Relaxed surfaces of HfZrC (C2/m)

Miller indices refer to the conventional cell with roughly a = 10.7 Å, b = 3.3 Å, c = 5.7 Å, beta = 100.2°. A slab's termination, or an adsorbate's site, needn't be the most stable one. Unless it was free, the lattice is the bulk crystal's, which may come from another functional.

A (100) slab (6 C, 6 Hf and 6 Zr atoms), relaxed in PBEsol:
18
Lattice="3.2781 0 0 0 5.679 0 0 0 28.0407" pbc="T T F"
Zr 0 3.781 7.506
Hf 1.639 0.934 7.559
C 0 1.888 8.749
C 1.639 4.72 8.734
Hf 1.639 2.835 9.999
Zr 0 5.667 10.021
Hf 0 1.894 12.785
Zr 1.639 4.731 12.767
C 0 0 14.02
C 1.639 2.839 14.02
Zr 1.639 0.948 15.274
Hf 0 3.785 15.256
Zr 0 0.012 18.02
Hf 1.639 2.844 18.042
C 1.639 0.959 19.307
C 0 3.791 19.292
Zr 0 1.898 20.535
Hf 1.639 4.745 20.482

A (201) slab (8 C, 8 Hf and 8 Zr atoms), relaxed in PBEsol with the first 10 atoms held:
24
Lattice="3.2781 0 0 -1.6391 8.4666 0 0 0 28.1348" pbc="T T F"
C 0 4.447 11.425
Zr 1.639 5.971 11.819
Hf 0 0.714 12.81
C 1.639 2.224 13.191
Hf 0 3.733 13.572
Zr 0 6.944 14.563
C 0 0 14.957
Zr 1.639 1.523 15.35
Hf 1.639 4.733 16.341
C 0 6.243 16.722
Zr 1.639 7.373 7.559
C 1.639 0.394 7.859
Zr 0 1.859 8.375
Hf 0 5.145 9.304
C 1.639 6.642 9.639
Hf 0 8.185 10.07
Zr 1.639 2.918 11.019
Hf 1.639 7.759 17.101
Zr 0 2.501 18.023
C 1.639 4.054 18.5
Zr 0 5.556 18.886
Hf 1.639 0.376 19.658
C 0 1.808 20.257
Hf 1.639 3.274 20.538

A (101) slab (10 C, 10 Hf and 10 Zr atoms), relaxed in PBEsol:
30
Lattice="3.2781 0 0 0 12.9757 0 0 0 24.3058" pbc="T T F"
C 1.639 4.951 7.521
C 1.639 11.415 7.5
Zr 0 9.869 7.622
Zr 0 12.945 7.636
Hf 0 3.428 7.668
Hf 0 6.468 7.722
Hf 1.639 11.39 9.807
Zr 1.639 1.761 9.861
C 0 3.322 9.871
Zr 1.639 4.918 9.858
Hf 1.639 8.265 9.882
C 0 9.816 9.853
Hf 0 3.219 12.107
Zr 0 9.726 12.108
Hf 0 0.1 12.199
C 1.639 1.659 12.153
Zr 0 6.568 12.197
C 1.639 8.147 12.153
Zr 1.639 1.558 14.445
Hf 1.639 8.029 14.424
Zr 1.639 11.377 14.448
C 0 12.972 14.435
Hf 1.639 4.904 14.499
C 0 6.478 14.453
Hf 0 9.826 16.584
Hf 0 12.866 16.638
Zr 0 3.349 16.67
Zr 0 6.425 16.684
C 1.639 4.879 16.806
C 1.639 11.343 16.785

A (31-1) slab (10 C, 10 Hf and 10 Zr atoms), relaxed in PBEsol:
30
Lattice="6.5572 0 0 3.2823 6.4831 0 0 0 24.3167" pbc="T T F"
C 3.284 3.209 7.529
C 6.561 3.206 7.496
Zr 8.195 4.744 7.628
Hf 1.647 1.688 7.703
Zr 4.919 1.678 7.66
Hf 4.929 4.736 7.669
Hf 3.287 3.24 9.832
Zr 6.558 3.226 9.839
C 4.922 4.821 9.871
C 8.201 4.818 9.861
Zr 3.281 6.381 9.867
Hf 6.564 6.368 9.882
Hf 4.921 4.92 12.104
Zr 8.201 4.907 12.117
C 0 0 12.158
C 3.279 0 12.158
Zr 1.639 1.576 12.199
Hf 4.918 1.563 12.212
Hf 3.275 0.116 14.435
Zr 6.558 0.102 14.45
C 4.917 1.663 14.446
C 1.638 1.666 14.456
Hf 6.552 3.244 14.484
Zr 3.282 3.257 14.478
Hf 4.91 1.747 16.648
Hf 8.192 4.795 16.614
Zr 1.644 1.739 16.688
Zr 4.921 4.805 16.657
C 3.278 3.277 16.82
C 6.555 3.274 16.788
